Relaxed surfaces of NbGaZn2 (Cmcm)

Miller indices refer to the conventional cell with roughly a = 5.5 Å, b = 9.6 Å, c = 4.5 Å. A slab's termination, or an adsorbate's site, needn't be the most stable one. Unless it was free, the lattice is the bulk crystal's, which may come from another functional.

A (001) slab (6 Ga, 6 Nb and 12 Zn atoms), relaxed in r2SCAN:
24
Lattice="5.3759 0 0 -2.688 4.7933 0 0 0 26.6012" pbc="T T F"
Zn 1.323 0.729 7.298
Zn 4.053 0.729 7.298
Ga 2.688 3.189 7.366
Nb 0 3.13 7.822
Nb 2.688 1.641 9.739
Ga 0 1.484 9.849
Zn -1.376 4.066 9.875
Zn 1.376 4.066 9.875
Zn 1.371 0.753 12.12
Zn 4.005 0.753 12.12
Nb 0 3.136 12.149
Ga 2.688 3.194 12.123
Ga 0 1.6 14.478
Nb 2.688 1.658 14.452
Zn -1.317 4.04 14.481
Zn 1.317 4.04 14.481
Zn 1.312 0.727 16.726
Zn 4.064 0.727 16.726
Ga 2.688 3.31 16.752
Nb 0 3.153 16.862
Nb 2.688 1.664 18.779
Ga 0 1.605 19.236
Zn -1.365 4.064 19.303
Zn 1.365 4.064 19.303

A (011) slab (10 Ga, 10 Nb and 20 Zn atoms), relaxed in r2SCAN:
40
Lattice="5.3759 0 0 0 10.6894 0 0 0 24.7368" pbc="T T F"
Ga 2.688 4.443 7.54
Nb 0 4.666 7.951
Zn 1.45 9.049 7.998
Zn 3.926 9.049 7.998
Zn 1.406 2.286 8.327
Zn 3.969 2.286 8.327
Ga 0 7.116 8.746
Nb 2.688 6.705 9
Ga 0 0.104 9.151
Nb 2.688 0.13 9.615
Zn 1.414 4.491 10.101
Zn 3.962 4.491 10.101
Zn 1.37 8.605 10.641
Zn 4.006 8.605 10.641
Nb 0 2.268 10.837
Ga 2.688 2.394 11.085
Nb 0 6.34 11.548
Ga 2.688 6.29 11.715
Zn 1.349 0.187 12.055
Zn 4.027 0.187 12.055
Zn 1.339 4.111 12.682
Zn 4.037 4.111 12.682
Ga 0 8.698 13.022
Nb 2.688 8.648 13.189
Ga 0 1.905 13.652
Nb 2.688 2.031 13.899
Zn 1.318 6.383 14.096
Zn 4.058 6.383 14.096
Zn 1.274 10.497 14.636
Zn 4.102 10.497 14.636
Nb 0 4.169 15.121
Ga 2.688 4.195 15.586
Nb 0 8.283 15.737
Ga 2.688 7.872 15.991
Zn 1.282 2.012 16.409
Zn 4.094 2.012 16.409
Zn 1.238 5.939 16.739
Zn 4.138 5.939 16.739
Nb 2.688 10.322 16.786
Ga 0 10.545 17.197
